Relaxed structures: P63/mmc TaS2(0001) on Cmcm ZrSi2(021)

13 cells of TaS2(0001) on 4 of ZrSi2(021), with [5-4-10] along [1-12]; the film is strained by +1.8% and −3.8% in the plane and +0.9% along its normal. The learned potential PET-MAD placed the film on the substrate, for up to three pairs of terminations. DFT then relaxed up to 6 Å on each side of the interface, with the rest of the substrate held and the rest of the film rigid, and the same atoms of each slab alone.

The interface (52 S, 64 Si, 26 Ta and 32 Zr atoms), relaxed in r2SCAN+rVV10:
174
Lattice="-1.841 8.2624 0 -14.7281 0 0 0 0 38.4" pbc="T T F"
Si -12.884 4.925 7.584
Si -9.202 4.925 7.584
Si -5.52 4.925 7.584
Si -1.838 4.925 7.584
Si -12.885 1.079 8.057
Si -9.203 1.079 8.057
Si -5.52 1.079 8.057
Si -1.838 1.079 8.057
Zr -14.726 6.698 8.659
Zr -11.044 6.698 8.659
Zr -7.362 6.698 8.659
Zr -3.68 6.698 8.659
Zr -14.729 3.138 8.818
Zr -11.047 3.138 8.818
Zr -7.365 3.138 8.818
Zr -3.683 3.138 8.818
Si -14.725 0.389 9.524
Si -11.043 0.389 9.524
Si -7.361 0.389 9.524
Si -3.679 0.389 9.524
Si -12.886 5.122 9.907
Si -9.204 5.122 9.907
Si -5.522 5.122 9.907
Si -1.84 5.122 9.907
Si -12.888 2.916 10.834
Si -9.206 2.916 10.834
Si -5.524 2.916 10.834
Si -1.842 2.916 10.834
Si -14.728 7.768 11.259
Si -11.046 7.768 11.259
Si -7.364 7.768 11.259
Si -3.682 7.768 11.259
Zr -14.728 5.053 11.921
Zr -11.046 5.053 11.921
Zr -7.364 5.053 11.921
Zr -3.682 5.053 11.921
Zr -14.729 1.437 12.186
Zr -11.047 1.437 12.186
Zr -7.365 1.437 12.186
Zr -3.683 1.437 12.186
Si -12.887 6.973 12.857
Si -9.205 6.973 12.857
Si -5.523 6.973 12.857
Si -1.841 6.973 12.857
Si -12.887 3.534 13.199
Si -9.205 3.534 13.199
Si -5.523 3.534 13.199
Si -1.841 3.534 13.199
Si -12.887 1.34 14.157
Si -9.205 1.34 14.157
Si -5.523 1.34 14.157
Si -1.841 1.34 14.157
Si -14.728 6.163 14.499
Si -11.046 6.163 14.499
Si -7.364 6.163 14.499
Si -3.682 6.163 14.499
Zr -14.738 3.435 15.225
Zr -11.042 3.44 15.205
Zr -7.352 3.434 15.223
Zr -3.685 3.437 15.249
Zr -12.894 8.09 15.406
Zr -9.194 8.085 15.421
Zr -5.535 8.085 15.44
Zr -1.858 8.083 15.432
Si -12.897 5.384 16.111
Si -9.207 5.365 16.132
Si -5.526 5.362 16.184
Si -1.856 5.364 16.196
Si -12.892 1.894 16.463
Si -9.187 1.869 16.48
Si -5.512 1.863 16.527
Si -1.876 1.868 16.526
Si -11.05 7.901 17.322
Si -7.367 7.922 17.407
Si -3.683 7.919 17.387
Si -14.74 7.957 17.354
Si -14.73 4.526 17.948
Si -11.041 4.517 17.88
Si -7.346 4.536 17.882
Si -3.697 4.558 17.984
Zr -14.712 1.693 18.415
Zr -11.03 1.692 18.369
Zr -7.381 1.639 18.501
Zr -3.724 1.747 18.68
Zr -12.909 6.496 18.657
Zr -9.232 6.443 18.761
Zr -5.513 6.527 18.806
Zr -1.822 6.481 18.817
Si -9.226 3.611 19.249
Si -12.849 3.688 19.254
Si -5.681 3.723 19.385
Si -1.761 3.66 19.388
Si -11.088 8.226 19.644
Si -1.805 0.036 19.724
Si -12.859 0.082 19.67
Si -7.417 8.245 19.744
S -12.505 4.643 21.391
S -9.74 2.855 21.479
S -9.342 6.013 21.487
S -7.113 0.913 21.555
S -12.92 1.393 21.646
S -3.923 2.095 21.578
S -0.965 3.421 21.617
S -6.569 4.041 21.553
S -15.317 6.528 21.644
S -6.148 7.144 21.616
S -3.536 5.347 21.692
S -12.02 7.896 21.672
S -1.305 0.232 21.863
Ta -10.552 4.509 23.041
Ta -7.836 2.601 23.13
Ta -13.68 3.199 23.116
Ta -7.448 5.752 23.123
Ta -13.292 6.355 23.104
Ta -5.183 0.653 23.15
Ta -10.977 1.345 23.17
Ta -4.708 3.818 23.195
Ta -10.093 7.675 23.158
Ta -14.068 0.003 23.298
Ta -2.076 1.98 23.291
Ta -1.666 5.085 23.303
Ta -4.309 6.967 23.36
S -12.457 4.678 24.607
S -7.101 0.901 24.706
S -12.859 1.545 24.749
S -9.776 2.834 24.651
S -6.668 4.056 24.688
S -9.371 5.936 24.657
S -6.312 7.211 24.743
S -12.064 7.852 24.683
S -4.021 2.092 24.758
S -0.783 3.396 24.783
S -15.101 6.555 24.787
S -1.279 0.243 24.851
S -3.567 5.257 24.861
S -3.133 0.386 27.696
S -8.939 1.021 27.696
S -14.745 1.657 27.696
S -5.823 2.292 27.696
S -11.63 2.928 27.696
S -2.708 3.563 27.696
S -8.514 4.199 27.696
S -14.32 4.835 27.696
S -5.398 5.47 27.696
S -11.205 6.106 27.696
S -2.283 6.741 27.696
S -8.089 7.377 27.696
S -13.895 8.012 27.696
Ta -5.053 0.585 29.253
Ta -10.859 1.22 29.253
Ta -1.938 1.856 29.253
Ta -7.744 2.491 29.253
Ta -13.55 3.127 29.253
Ta -4.628 3.763 29.253
Ta -10.435 4.398 29.253
Ta -1.513 5.034 29.253
Ta -7.319 5.669 29.253
Ta -13.125 6.305 29.253
Ta -4.203 6.941 29.253
Ta -10.01 7.576 29.253
Ta -15.816 8.212 29.253
S -3.136 0.383 30.822
S -8.942 1.018 30.822
S -14.748 1.654 30.822
S -5.826 2.289 30.822
S -11.633 2.925 30.822
S -2.711 3.56 30.822
S -8.517 4.196 30.822
S -14.323 4.832 30.822
S -5.401 5.467 30.822
S -11.208 6.103 30.822
S -2.286 6.738 30.822
S -8.092 7.374 30.822
S -13.898 8.009 30.822

The strained slab of P63/mmc TaS2(0001) alone (52 S and 26 Ta atoms), relaxed in r2SCAN+rVV10:
78
Lattice="-1.841 8.2624 0 -14.7281 0 0 0 0 22.4" pbc="T T F"
S -1.297 0.236 6.581
S -7.103 0.872 6.581
S -12.91 1.507 6.581
S -3.988 2.143 6.581
S -9.794 2.778 6.581
S -0.872 3.414 6.581
S -6.678 4.05 6.581
S -12.485 4.685 6.581
S -3.563 5.321 6.581
S -9.369 5.956 6.581
S -15.175 6.592 6.581
S -6.254 7.227 6.581
S -12.06 7.863 6.581
Ta -14.117 0.035 8.148
Ta -5.196 0.671 8.148
Ta -11.002 1.307 8.148
Ta -2.08 1.942 8.148
Ta -7.886 2.578 8.148
Ta -13.693 3.213 8.148
Ta -4.771 3.849 8.148
Ta -10.577 4.484 8.148
Ta -1.655 5.12 8.148
Ta -7.461 5.756 8.148
Ta -13.268 6.391 8.148
Ta -4.346 7.027 8.148
Ta -10.152 7.662 8.148
S -1.298 0.237 9.708
S -7.104 0.872 9.708
S -12.91 1.508 9.708
S -3.988 2.143 9.708
S -9.795 2.779 9.708
S -0.873 3.414 9.708
S -6.679 4.05 9.708
S -12.485 4.686 9.708
S -3.564 5.321 9.708
S -9.37 5.957 9.708
S -15.176 6.592 9.708
S -6.254 7.228 9.708
S -12.061 7.863 9.708
S -3.179 0.421 12.697
S -8.986 1.057 12.697
S -14.792 1.692 12.697
S -5.87 2.328 12.697
S -11.676 2.963 12.697
S -2.755 3.599 12.697
S -8.561 4.234 12.697
S -14.367 4.87 12.697
S -5.445 5.506 12.697
S -11.252 6.141 12.697
S -2.33 6.777 12.697
S -8.136 7.412 12.697
S -13.942 8.048 12.697
Ta -5.1 0.62 14.254
Ta -10.906 1.256 14.254
Ta -1.984 1.891 14.254
Ta -7.791 2.527 14.254
Ta -13.597 3.163 14.254
Ta -4.675 3.798 14.254
Ta -10.481 4.434 14.254
Ta -1.56 5.069 14.254
Ta -7.366 5.705 14.254
Ta -13.172 6.34 14.254
Ta -4.25 6.976 14.254
Ta -10.056 7.612 14.254
Ta -15.863 8.247 14.254
S -3.182 0.418 15.824
S -8.989 1.054 15.824
S -14.795 1.689 15.824
S -5.873 2.325 15.824
S -11.679 2.96 15.824
S -2.757 3.596 15.824
S -8.564 4.231 15.824
S -14.37 4.867 15.824
S -5.448 5.503 15.824
S -11.254 6.138 15.824
S -2.332 6.774 15.824
S -8.139 7.409 15.824
S -13.945 8.045 15.824
